Relaxed surfaces of ZnI2Cl (C2)

Miller indices refer to the conventional cell with roughly a = 12.2 Å, b = 5.6 Å, c = 9.7 Å, beta = 117.7°. A slab's termination, or an adsorbate's site, needn't be the most stable one. Unless it was free, the lattice is the bulk crystal's, which may come from another functional.

A (11-1) slab (12 Cl, 24 I and 12 Zn atoms), relaxed in r2SCAN with the first 18 atoms held:
48
Lattice="9.2182 0 0 0.6547 13.6067 0 0 0 28.8405" pbc="T T F"
Cl 7.498 0.897 11.994
Cl 7.825 7.7 11.994
I 6.098 4.378 13.016
I 6.425 11.181 13.016
Zn 6.323 0.01 13.755
Zn 6.65 6.813 13.755
Cl 4.337 1.103 14.131
Cl 4.664 7.907 14.131
Zn 4.598 3.273 14.836
Zn 4.925 10.076 14.836
I 2.286 4.451 14.934
I 2.613 11.255 14.934
I 0.451 2.202 15.374
I 0.779 9.006 15.374
I 8.137 6.793 15.884
I 8.464 13.596 15.884
Cl 5.699 3.42 16.847
Cl 6.027 10.224 16.847
Cl 0.749 12.126 7.152
I 8.348 8.63 8.116
I 8.022 1.855 8.252
Zn 8.95 11.153 8.773
Cl 6.451 5.43 9.266
Cl 6.857 12.068 9.322
Zn 8.128 3.996 9.584
Zn 6.828 7.641 9.924
I 4.454 8.771 9.947
Zn 6.401 0.617 9.963
I 4.114 1.816 10.013
I 2.659 6.613 10.494
I 2.908 13.152 10.581
I 1.046 11.002 11.076
I 0.811 4.312 11.209
I 3.838 0.07 17.619
I 4.526 6.891 18.007
Zn 4.524 2.364 18.503
Zn 4.906 9.464 18.71
Zn 2.482 5.747 18.929
Cl 2.548 3.516 19.017
Cl 2.944 10.492 19.159
I 0.292 0.23 19.82
I 0.432 6.866 19.794
Zn 3.345 12.701 19.807
I 7.726 4.427 20.208
I 8.345 11.637 20.219
I 5.944 2.268 20.703
I 6.46 9.396 20.763
Cl 4.576 13.204 21.523

A (001) slab (8 Cl, 16 I and 8 Zn atoms), relaxed in r2SCAN with the first 18 atoms held:
32
Lattice="5.7585 0 0 0 12.3455 0 0 0 31.4065" pbc="T T F"
I 4.231 0 11.422
I 1.352 6.173 11.422
Zn 2.87 4.167 12.097
Zn 5.749 10.34 12.097
Cl 1.406 2.445 12.502
Cl 4.285 8.618 12.502
I 4.191 4.727 14.262
I 1.311 10.9 14.262
I 4.15 2.17 15.703
I 1.27 8.343 15.703
I 1.311 5.786 17.145
I 4.191 11.959 17.145
Cl 1.406 1.896 18.905
Cl 4.285 8.069 18.905
Zn 2.87 0.174 19.309
Zn 5.749 6.346 19.309
I 4.231 4.341 19.985
I 1.352 10.514 19.985
I 5.082 10.969 7.957
I 0.757 1.225 8.252
I 4.067 8.179 8.325
Cl 4.293 3.694 10.352
Cl 1.51 9.931 10.47
Zn 0.012 1.93 10.701
Zn 2.933 8.157 10.707
Zn 0.054 2.357 20.699
Zn 2.892 8.584 20.706
Cl 4.389 0.583 20.937
Cl 1.414 6.82 21.054
I 1.188 2.334 23.082
I 3.637 9.288 23.155
I 2.202 11.89 23.45

A (11-1) slab (6 Cl, 12 I and 6 Zn atoms), relaxed in r2SCAN with the first 8 atoms held:
24
Lattice="6.8112 0 0 -0.443 9.2075 0 0 0 27.8176" pbc="T T F"
I 2.145 5.88 11.994
Zn 6.498 6.315 12.732
Cl 5.501 4.279 13.108
Zn 3.321 4.435 13.813
I 2.255 2.069 13.911
I 4.59 0.345 14.351
I -0.365 7.801 14.861
Cl 3.121 5.528 15.824
I 4.419 7.761 7.198
Cl 1.028 6.168 8.119
Zn 2.371 7.844 8.739
I 4.664 3.88 8.928
Zn 5.693 6.235 8.98
I 0.208 2.17 9.56
I 2.567 0.468 10.407
Cl 5.556 7.413 10.898
I 6.5 3.82 16.668
Zn 4.155 4.369 17.613
Cl 3.065 2.408 17.967
I 6.783 0.201 18.714
Zn 0.904 2.686 18.794
I 1.875 7.672 19.112
I 4.165 5.938 19.662
Cl 0.513 3.895 20.526

A (10-1) slab (6 Cl, 12 I and 6 Zn atoms), relaxed in r2SCAN with the first 14 atoms held:
24
Lattice="5.7585 0 0 0 11.7219 0 0 0 29.5749" pbc="T T F"
Zn 2.87 2.352 11.529
I 4.191 7.277 11.649
I 1.352 4.215 12.533
I 4.15 10.076 12.533
I 4.191 1.153 13.416
Zn 2.87 6.078 13.537
Cl 1.406 7.55 14.518
Cl 4.285 5.096 15.056
Zn 5.749 6.567 16.038
I 1.311 11.492 16.159
I 1.27 2.569 17.042
I 4.231 8.43 17.042
I 1.311 5.369 17.926
Zn 5.749 10.293 18.046
I 1.116 2.925 6.841
Zn 0.317 2.356 9.047
Cl 4.193 3.292 9.913
Cl 1.337 0.961 10.511
Cl 4.357 0.032 19.135
Cl 1.423 9.357 19.567
Zn 2.926 10.736 20.57
I 5.151 6.661 21.701
I 4.048 9.075 22.438
I 2.383 0.245 22.692

A (20-1) slab (12 Cl, 24 I and 12 Zn atoms), relaxed in r2SCAN with the first 22 atoms held:
48
Lattice="9.2182 0 0 -3.5972 10.9408 0 0 0 32.3885" pbc="T T F"
I 7.03 0.931 12.357
I 5.231 6.401 12.357
I -0.15 4.589 13.176
I -1.948 10.06 13.176
I 3.662 2.855 13.996
I 1.864 8.325 13.996
Zn 1.35 3.485 14.996
Zn -0.448 8.955 14.996
Cl 0.249 1.632 15.793
Cl -1.55 7.103 15.793
I 5.497 3.501 16.194
I 3.698 8.971 16.194
Cl 1.612 5.111 16.596
Cl -0.187 10.582 16.596
Zn 1.424 0.478 17.393
Zn -0.374 5.949 17.393
I 7.357 4.069 18.393
I 5.558 9.54 18.393
I 1.976 2.257 19.212
I 0.178 7.728 19.212
I 5.788 0.523 20.032
I 3.99 5.993 20.032
I 6.776 6.79 6.974
I 1.517 5.499 7.89
I -0.235 10.616 7.94
Zn -0.943 5.968 8.773
Zn 1.458 0.128 9.513
Cl 7.419 3.946 9.651
Cl 5.549 9.509 9.821
I 3.305 5.944 10.087
I 5.238 0.366 10.164
Cl 1.301 2.114 10.471
Cl -0.537 7.452 10.543
Zn -0.761 2.873 11.328
Zn -2.498 8.209 11.378
Zn 3.532 1.24 21.042
Zn 1.681 6.574 21.025
Cl 0.593 4.78 21.85
Cl -1.311 10.366 21.922
I 5.753 6.631 22.233
I 7.63 1.27 22.29
Cl 1.879 8.292 22.582
Cl 3.7 2.75 22.711
Zn -0.279 8.677 22.896
Zn 1.818 3.824 23.616
I 0.136 1.965 24.487
I -1.57 7.194 24.461
I 2.517 5.389 25.413
